Relaxed crystal structures

MnNbBr6 (R3), relaxed in r2SCAN+U+rVV10:
{"group": "R3", "cell": {"a": 6.608, "c": 18.451}, "sites": [["Mn", "3a", "1/3", "2/3", 0], ["Nb", "3a", "2/3", "1/3", -0.001], ["Br", "9b", 0.3516, 0.0125, 0.0806], ["Br", "9b", 0.6575, 0.0104, -0.0822]]}

MnNbBr6 (R-3), relaxed in r2SCAN+U+rVV10:
{"group": "R-3", "cell": {"a": 6.508, "c": 17.895}, "sites": [["Nb", "3a", 0, 0, 0], ["Mn", "3b", 0, 0, 0.5], ["Br", "18f", 0.3272, 0.3226, 0.0823]]}

MnMoBr6 (P312), relaxed in r2SCAN+U+rVV10:
{"group": "P312", "cell": {"a": 6.53, "c": 6.033}, "sites": [["Mn", "1c", "1/3", "2/3", 0], ["Mo", "1e", "2/3", "1/3", 0], ["Br", "6l", 0.3441, 0.0023, 0.2448]]}

MnTiBr5 (C2/m), relaxed in r2SCAN+U+rVV10:
{"group": "C2/m", "cell": {"a": 6.584, "b": 19.052, "c": 6.228, "beta": 90.62}, "sites": [["Mn", "4g", 0, 0.196, 0], ["Ti", "4g", 0, 0.4045, 0], ["Br", "4i", 0.3441, 0, 0.2413], ["Br", "8j", 0.339, 0.1978, 0.2417], ["Br", "8j", 0.3156, 0.3982, 0.2395]]}

MnTiBr5 (P-1), relaxed in r2SCAN+U+rVV10:
{"group": "P-1", "cell": {"a": 6.594, "b": 10.085, "c": 7.242, "alpha": 84.02, "beta": 63.57, "gamma": 109.04}, "sites": [["Mn", "2i", 0.1955, 0.3921, 0.0018], ["Ti", "2i", 0.4043, 0.8089, -0.0009], ["Br", "2i", 0.2002, 0.9509, 0.2446], ["Br", "2i", 0.3913, 0.3466, 0.2443], ["Br", "2i", 0.9959, 0.5567, 0.2424], ["Br", "2i", 0.5706, 0.7478, 0.238], ["Br", "2i", 0.7738, 0.1555, 0.2399]]}

MnTiBr5 (C2/m), relaxed in r2SCAN+U+rVV10:
{"group": "C2/m", "cell": {"a": 6.596, "b": 19.058, "c": 6.58, "beta": 108.59}, "sites": [["Mn", "4g", 0, 0.1965, 0], ["Ti", "4g", 0, 0.4046, 0], ["Br", "4i", 0.7321, 0, 0.2446], ["Br", "8j", 0.7404, 0.1975, 0.2423], ["Br", "8j", 0.7616, 0.398, 0.2363]]}
